Relaxed structures: R-3c LaCuO3(01-12) on Fm-3m ThP(100)

5 cells of LaCuO3(01-12) on 9 of ThP(100), with [4-3-11] along [011]; the film is strained by +2.8% and +1.5% in the plane and −1.5% along its normal. The learned potential PET-MAD placed the film on the substrate, for up to three pairs of terminations. DFT then relaxed up to 6 Å on each side of the interface, with the rest of the substrate held and the rest of the film rigid, and the same atoms of each slab alone.

The interface (30 Cu, 30 La, 90 O, 36 P and 36 Th atoms), relaxed in r2SCAN+rVV10:
222
Lattice="12.4192 0 0 0 12.4192 0 0 0 34.56" pbc="T T F"
P 0.01 4.136 6.653
P 4.149 4.136 6.653
P 8.289 4.136 6.653
P 0.01 8.276 6.653
P 4.149 8.276 6.653
P 8.289 8.276 6.653
P 0.01 12.415 6.653
P 4.149 12.415 6.653
P 8.289 12.415 6.653
Th 2.078 2.066 6.858
Th 6.217 2.066 6.858
Th 10.357 2.066 6.858
Th 2.078 6.206 6.858
Th 6.217 6.206 6.858
Th 10.357 6.206 6.858
Th 2.078 10.346 6.858
Th 6.217 10.346 6.858
Th 10.357 10.346 6.858
Th 0.003 0.001 9.646
Th 4.143 0.001 9.646
Th 8.282 0.001 9.646
P 2.072 2.07 9.635
P 6.212 2.07 9.635
P 10.352 2.07 9.635
Th 0.003 4.141 9.646
Th 4.143 4.141 9.646
Th 8.282 4.141 9.646
P 2.072 6.209 9.635
P 6.212 6.209 9.635
P 10.352 6.209 9.635
Th 0.003 8.28 9.646
Th 4.143 8.28 9.646
Th 8.282 8.28 9.646
P 2.072 10.349 9.635
P 6.212 10.349 9.635
P 10.352 10.349 9.635
P 4.213 8.368 12.413
P 8.319 4.151 12.522
P 4.219 0.031 12.569
P 8.242 0.005 12.56
Th 2.057 2.034 12.629
Th 10.352 2.074 12.602
P 0.005 4.147 12.557
P 4.127 4.119 12.571
Th 2.042 6.165 12.577
P 0.019 8.258 12.605
P 8.273 8.306 12.563
Th 10.337 10.332 12.617
Th 2.068 10.358 12.634
P 12.392 12.401 12.574
Th 6.241 2.096 12.66
Th 6.186 6.236 12.676
Th 10.331 6.203 12.77
Th 6.241 10.403 13.006
P 3.706 7.538 14.316
P 6.942 6.17 15.227
P 2.289 10.844 15.214
P 10.384 2.006 15.279
P 2.129 2.144 15.302
P 10.026 10.449 15.256
P 6.402 2.415 15.363
P 11.011 6.197 15.443
P 6.13 10.575 15.727
Th 4.242 4.434 15.811
O 2.089 5.332 15.946
Th 0.65 8.42 16.111
Th 12.169 12.241 16.167
Th 4.152 0.441 16.34
Th 8.71 8.142 16.394
Th 8.203 0.208 16.484
Th 8.702 4.111 16.508
Th 0.231 3.876 16.585
O 2.569 8.151 16.992
Th 4.791 8.249 17.119
O 4.904 5.976 17.225
O 0.116 10.29 17.183
O 0.056 1.631 17.625
O 4.339 3.11 17.596
Cu 2.688 6.201 17.615
O 9.148 6.163 17.553
O 5.972 0.668 17.664
O 10.562 3.767 17.832
Cu 11.03 6.253 17.825
O 10.425 12.288 17.779
O 8.407 2.024 17.922
Cu 6.348 2.671 17.919
O 7.024 8.213 17.934
Cu 10.461 1.805 17.98
O 0.232 7.231 17.956
O 10.158 8.712 18.033
Cu 1.615 0.631 18.211
Cu 7.22 6.333 18.241
Cu 5.686 11.233 18.207
O 3.312 12.208 18.249
O 7.3 4.444 18.292
Cu 9.303 10.367 18.314
O 7.856 11.509 18.307
Cu 2.74 3.912 18.385
O 0.913 4.512 18.558
Cu 11.93 9.162 18.727
O 4.742 9.642 18.801
O 2.246 2.23 18.959
O 3.45 6.941 19.246
O 10.984 5.75 19.78
O 10.511 1.72 20.044
O 6.246 2.612 19.974
O 1.122 0.031 20.095
O 7.894 6.628 20.133
O 0.72 9.256 20.107
La 2.78 10.518 20.127
O 5.62 11.772 20.136
La 7.688 0.637 20.202
La 9.049 4.291 20.183
La 5.142 5.349 20.189
La 1.281 6.649 20.169
O 8.902 10.11 20.212
La 4.087 1.652 20.254
La 0.34 2.815 20.285
O 3.262 4.143 20.279
La 6.582 9.25 20.342
La 11.357 11.75 20.301
La 10.003 7.831 20.427
O 5.8 7.409 21.729
O 8.45 2.537 21.835
O 0.906 4.862 21.807
O 4.405 9.689 21.787
O 6.92 4.786 21.87
O 11.927 7.297 21.931
O 3.477 12.291 21.867
O 9.432 12.308 21.879
O 2.029 2.235 21.954
Cu 11.477 5.375 22.042
Cu 3.984 7.826 22.019
O 10.935 9.89 21.952
Cu 1.547 0.345 22.093
Cu 10.228 1.676 22.051
Cu 6.537 2.89 22.07
Cu 2.815 4.091 22.12
Cu 7.67 6.561 22.081
Cu 0.33 9.095 22.075
Cu 9.027 10.342 22.118
Cu 5.29 11.565 22.072
O 11.016 3.48 22.191
O 9.613 5.819 22.232
O 2.142 8.21 22.209
O 12.047 0.88 22.259
O 6.1 0.991 22.284
O 4.668 3.313 22.336
O 3.601 5.955 22.265
O 8.436 8.372 22.307
O 7.084 10.776 22.294
O 1.088 10.887 22.366
La 7.806 0.343 23.905
La 4.055 1.578 23.907
La 0.355 2.826 23.905
La 9.022 4.062 23.907
La 5.322 5.31 23.905
La 1.571 6.546 23.907
La 10.29 7.794 23.905
La 6.538 9.029 23.907
La 2.839 10.278 23.905
La 11.506 11.513 23.907
O 1.85 0.531 24.034
O 9.981 1.46 24.031
O 6.817 3.015 24.034
O 2.53 3.944 24.031
O 11.785 5.499 24.034
O 7.497 6.428 24.031
O 4.334 7.983 24.034
O 0.046 8.912 24.031
O 9.301 10.467 24.034
O 5.013 11.396 24.031
O 5.828 1.017 25.741
O 10.796 3.501 25.741
O 3.344 5.985 25.741
O 8.312 8.469 25.741
O 0.86 10.953 25.741
O 12.162 1.083 25.758
O 4.711 3.567 25.758
O 9.678 6.05 25.758
O 2.227 8.534 25.758
O 7.194 11.018 25.758
Cu 1.606 0.359 25.934
Cu 10.253 1.576 25.933
Cu 6.574 2.843 25.934
Cu 2.801 4.06 25.933
Cu 11.542 5.327 25.934
Cu 7.769 6.544 25.933
Cu 4.09 7.811 25.934
Cu 0.317 9.028 25.933
Cu 9.058 10.295 25.934
Cu 5.285 11.511 25.933
O 8.371 2.081 26.154
O 2.338 2.169 26.169
O 0.92 4.564 26.154
O 7.306 4.653 26.169
O 5.887 7.048 26.154
O 12.273 7.137 26.169
O 10.855 9.532 26.154
O 4.822 9.621 26.169
O 3.404 12.016 26.154
O 9.79 12.104 26.169
La 7.722 0.176 27.535
La 4.253 1.533 27.538
La 0.27 2.66 27.535
La 9.221 4.017 27.538
La 5.238 5.144 27.535
La 1.769 6.501 27.538
La 10.206 7.628 27.535
La 6.737 8.985 27.538
La 2.754 10.112 27.535
La 11.704 11.469 27.538
O 1.238 0.301 27.944
O 6.206 2.785 27.944
O 11.174 5.269 27.944
O 3.722 7.753 27.944
O 8.69 10.237 27.944
O 10.509 1.865 27.952
O 3.058 4.349 27.952
O 8.025 6.832 27.952
O 0.574 9.316 27.952
O 5.542 11.8 27.952

The strained slab of R-3c LaCuO3(01-12) alone (30 Cu, 30 La and 90 O atoms), relaxed in r2SCAN+rVV10:
150
Lattice="12.4192 0 0 0 12.4192 0 0 0 23.04" pbc="T T F"
Cu 1.564 0.403 6.704
Cu 10.27 1.651 6.703
Cu 6.532 2.886 6.704
Cu 2.819 4.135 6.703
Cu 11.499 5.37 6.705
Cu 7.787 6.619 6.703
Cu 4.048 7.854 6.704
Cu 0.335 9.103 6.704
Cu 9.016 10.338 6.704
Cu 5.303 11.587 6.704
O 5.902 1.031 6.836
O 12.131 1.039 6.84
O 4.679 3.523 6.84
O 10.87 3.515 6.837
O 3.418 5.999 6.836
O 9.647 6.006 6.84
O 2.195 8.491 6.84
O 8.386 8.483 6.836
O 0.934 10.967 6.838
O 7.163 10.974 6.84
O 2.197 2.266 6.934
O 8.4 2.261 6.933
O 0.949 4.745 6.933
O 7.165 4.749 6.935
O 5.917 7.229 6.932
O 12.132 7.233 6.935
O 4.68 9.717 6.935
O 10.884 9.713 6.933
O 3.433 12.197 6.933
O 9.648 12.201 6.935
La 7.766 0.404 8.409
La 4.063 1.655 8.409
La 0.316 2.889 8.409
La 9.031 4.138 8.41
La 5.283 5.373 8.409
La 1.579 6.623 8.41
La 10.251 7.855 8.409
La 6.547 9.106 8.41
La 2.799 10.34 8.41
La 11.515 11.591 8.411
O 1.422 0.304 8.703
O 10.429 1.719 8.704
O 6.39 2.787 8.703
O 2.978 4.203 8.704
O 11.357 5.271 8.703
O 7.944 6.687 8.704
O 3.906 7.754 8.703
O 0.494 9.17 8.704
O 8.874 10.239 8.703
O 5.461 11.654 8.704
O 2.076 2.294 10.408
O 8.45 2.376 10.423
O 7.044 4.778 10.408
O 0.998 4.86 10.423
O 5.966 7.343 10.423
O 12.011 7.262 10.408
O 4.56 9.746 10.408
O 10.934 9.828 10.423
O 9.527 12.23 10.408
O 3.482 12.311 10.423
Cu 1.588 0.397 10.531
Cu 10.261 1.629 10.53
Cu 6.556 2.881 10.531
Cu 2.81 4.113 10.53
Cu 11.524 5.365 10.531
Cu 7.778 6.597 10.53
Cu 4.072 7.848 10.531
Cu 0.326 9.081 10.53
Cu 9.04 10.333 10.531
Cu 5.294 11.564 10.53
O 12.105 0.917 10.76
O 6.017 0.98 10.769
O 4.654 3.401 10.76
O 10.985 3.464 10.769
O 3.534 5.947 10.769
O 9.621 5.885 10.76
O 2.17 8.368 10.759
O 8.501 8.431 10.769
O 1.05 10.915 10.768
O 7.138 10.852 10.76
La 7.816 0.362 12.294
La 4.064 1.597 12.295
La 0.364 2.846 12.294
La 9.032 4.081 12.295
La 5.332 5.33 12.294
La 1.58 6.565 12.295
La 10.3 7.813 12.294
La 6.548 9.049 12.295
La 2.848 10.297 12.294
La 11.516 11.533 12.295
O 1.859 0.551 12.423
O 9.991 1.48 12.42
O 6.827 3.034 12.423
O 2.539 3.963 12.42
O 11.795 5.518 12.423
O 7.507 6.447 12.42
O 4.343 8.002 12.423
O 0.055 8.931 12.42
O 9.311 10.486 12.423
O 5.023 11.415 12.42
O 5.838 1.036 14.13
O 12.172 1.102 14.146
O 10.805 3.52 14.13
O 4.72 3.586 14.146
O 3.354 6.004 14.13
O 9.688 6.07 14.146
O 8.322 8.488 14.13
O 2.236 8.553 14.146
O 0.87 10.972 14.13
O 7.204 11.037 14.146
Cu 1.616 0.379 14.323
Cu 10.262 1.595 14.322
Cu 6.584 2.862 14.323
Cu 2.811 4.079 14.322
Cu 11.551 5.346 14.323
Cu 7.779 6.563 14.322
Cu 4.1 7.83 14.323
Cu 0.327 9.047 14.322
Cu 9.068 10.314 14.323
Cu 5.295 11.531 14.322
O 8.381 2.1 14.543
O 0.929 4.584 14.543
O 5.897 7.068 14.543
O 10.865 9.551 14.543
O 3.413 12.035 14.543
O 2.348 2.188 14.558
O 7.315 4.672 14.558
O 12.283 7.156 14.558
O 4.832 9.64 14.558
O 9.799 12.124 14.558
La 7.731 0.196 15.924
La 4.263 1.553 15.927
La 0.28 2.68 15.924
La 9.23 4.037 15.927
La 5.248 5.163 15.924
La 1.779 6.52 15.927
La 10.215 7.647 15.924
La 6.747 9.004 15.927
La 2.764 10.131 15.924
La 11.714 11.488 15.927
O 1.248 0.321 16.333
O 10.519 1.884 16.34
O 6.215 2.804 16.333
O 3.067 4.368 16.34
O 11.183 5.288 16.333
O 8.035 6.852 16.34
O 3.732 7.772 16.333
O 0.584 9.336 16.34
O 8.699 10.256 16.333
O 5.551 11.819 16.34
